Relaxed crystal structures

Mo3NiB3 (Cmcm), relaxed in r2SCAN+rVV10:
{"group": "Cmcm", "cell": {"a": 3.173, "b": 8.394, "c": 10.711}, "sites": [["Ni", "4a", 0, 0, 0], ["Mo", "4c", 0, 0.0004, 0.25], ["B", "4c", 0, 0.7065, 0.25], ["Mo", "8f", 0, 0.2871, 0.1085], ["B", "8f", 0, 0.5876, 0.1038]]}

Y3Ni3Ga (Cmcm), relaxed in r2SCAN+rVV10:
{"group": "Cmcm", "cell": {"a": 4.093, "b": 9.804, "c": 13.024}, "sites": [["Ga", "4a", 0, 0, 0], ["Y", "4c", 0, 0.0024, 0.25], ["Ni", "4c", 0, 0.7032, 0.25], ["Y", "8f", 0, 0.2869, 0.1035], ["Ni", "8f", 0, 0.5763, 0.0889]]}

Mo3NiB3 (Cmcm), relaxed in LDA:
{"group": "Cmcm", "cell": {"a": 3.147, "b": 8.324, "c": 10.615}, "sites": [["Ni", "4a", 0, 0, 0], ["Mo", "4c", 0, 0.0001, 0.25], ["B", "4c", 0, 0.706, 0.25], ["Mo", "8f", 0, 0.2871, 0.1084], ["B", "8f", 0, 0.5873, 0.1038]]}

NbMo2NiB3 (Cmcm), relaxed in r2SCAN+rVV10:
{"group": "Cmcm", "cell": {"a": 3.2, "b": 8.505, "c": 10.779}, "sites": [["Ni", "4a", 0, 0, 0], ["Nb", "4c", 0, -0.0017, 0.25], ["B", "4c", 0, 0.7074, 0.25], ["Mo", "8f", 0, 0.2877, 0.1054], ["B", "8f", 0, 0.5893, 0.1026]]}

VMo2NiB3 (Cmcm), relaxed in r2SCAN+rVV10:
{"group": "Cmcm", "cell": {"a": 3.131, "b": 8.273, "c": 10.616}, "sites": [["Ni", "4a", 0, 0, 0], ["V", "4c", 0, -0.0012, 0.25], ["B", "4c", 0, 0.7046, 0.25], ["Mo", "8f", 0, 0.2891, 0.1086], ["B", "8f", 0, 0.5837, 0.1081]]}

TiMo2NiB3 (Cmcm), relaxed in r2SCAN+rVV10:
{"group": "Cmcm", "cell": {"a": 3.17, "b": 8.407, "c": 10.664}, "sites": [["Ni", "4a", 0, 0, 0], ["Ti", "4c", 0, -0.0029, 0.25], ["B", "4c", 0, 0.7056, 0.25], ["Mo", "8f", 0, 0.2891, 0.1051], ["B", "8f", 0, 0.5871, 0.1063]]}

TiW2NiB3 (Cmcm), relaxed in r2SCAN+rVV10:
{"group": "Cmcm", "cell": {"a": 3.177, "b": 8.391, "c": 10.661}, "sites": [["Ni", "4a", 0, 0, 0], ["Ti", "4c", 0, -0.0014, 0.25], ["B", "4c", 0, 0.7075, 0.25], ["W", "8f", 0, 0.2899, 0.1048], ["B", "8f", 0, 0.5866, 0.1062]]}

Hf3Ni3Ga (Cmcm), relaxed in r2SCAN+rVV10:
{"group": "Cmcm", "cell": {"a": 3.753, "b": 9.352, "c": 12.463}, "sites": [["Ga", "4a", 0, 0, 0], ["Hf", "4c", 0, 0.011, 0.25], ["Ni", "4c", 0, 0.7352, 0.25], ["Hf", "8f", 0, 0.2942, 0.1042], ["Ni", "8f", 0, 0.583, 0.0973]]}

W2CrNiB3 (Cmcm), relaxed in r2SCAN+rVV10:
{"group": "Cmcm", "cell": {"a": 3.132, "b": 8.2, "c": 10.534}, "sites": [["Ni", "4a", 0, 0, 0], ["Cr", "4c", 0, 0.0014, 0.25], ["B", "4c", 0, 0.7049, 0.25], ["W", "8f", 0, 0.2882, 0.1097], ["B", "8f", 0, 0.5818, 0.1087]]}

TiW2NiB3 (C2/m), relaxed in r2SCAN+rVV10:
{"group": "C2/m", "cell": {"a": 8.39, "b": 3.187, "c": 11.213, "beta": 107.96}, "sites": [["Ti", "4i", 0.1779, 0, 0.0731], ["W", "4i", 0.9467, 0, 0.2147], ["Ni", "4i", 0.2806, 0, 0.3228], ["W", "4i", 0.6117, 0, 0.4275], ["B", "4i", 0.6483, 0, 0.2154], ["B", "4i", 0.4703, 0, 0.0724], ["B", "4i", 0.9101, 0, 0.427]]}

TiW2NiB3 (Cmc21), relaxed in r2SCAN+rVV10:
{"group": "Cmc2_1", "cell": {"a": 3.164, "b": 8.397, "c": 10.725}, "sites": [["Ni", "4a", 0, -0.0002, 0], ["W", "4a", 0, 0.0017, 0.251], ["B", "4a", 0, 0.7119, 0.248], ["Ti", "4a", 0, 0.2925, 0.1038], ["W", "4a", 0, 0.2901, 0.3934], ["B", "4a", 0, 0.5902, 0.1053], ["B", "4a", 0, 0.5882, 0.3939]]}

TiW2NiB3 (C2/m), relaxed in r2SCAN+rVV10:
{"group": "C2/m", "cell": {"a": 8.402, "b": 3.16, "c": 10.748, "beta": 90.13}, "sites": [["Ni", "2a", 0, 0, 0], ["Ni", "2c", 0, 0, 0.5], ["W", "4i", -0.0008, 0, 0.2497], ["B", "4i", 0.71, 0, 0.2482], ["Ti", "4i", 0.2928, 0, 0.1057], ["W", "4i", 0.2885, 0, 0.3936], ["B", "4i", 0.5895, 0, 0.106], ["B", "4i", 0.5863, 0, 0.3941]]}
